Relaxed crystal structures

Sc2CrS4 (I41/amd), relaxed in r2SCAN:
{"group": "I4_1/amd", "origin": 2, "cell": {"a": 7.793, "c": 9.5}, "sites": [["Sc", "8c", 0, 0, 0], ["Cr", "4b", 0, 0.25, 0.375], ["S", "16h", 0, 0.0308, 0.7316]]}

Al2CrS4 (Fd-3m), relaxed in r2SCAN:
{"group": "Fd-3m", "origin": 2, "cell": {"a": 10.087}, "sites": [["Cr", "8a", 0.125, 0.125, 0.125], ["Al", "16d", 0.5, 0.5, 0.5], ["S", "32e", 0.2602, 0.2602, 0.2602]]}
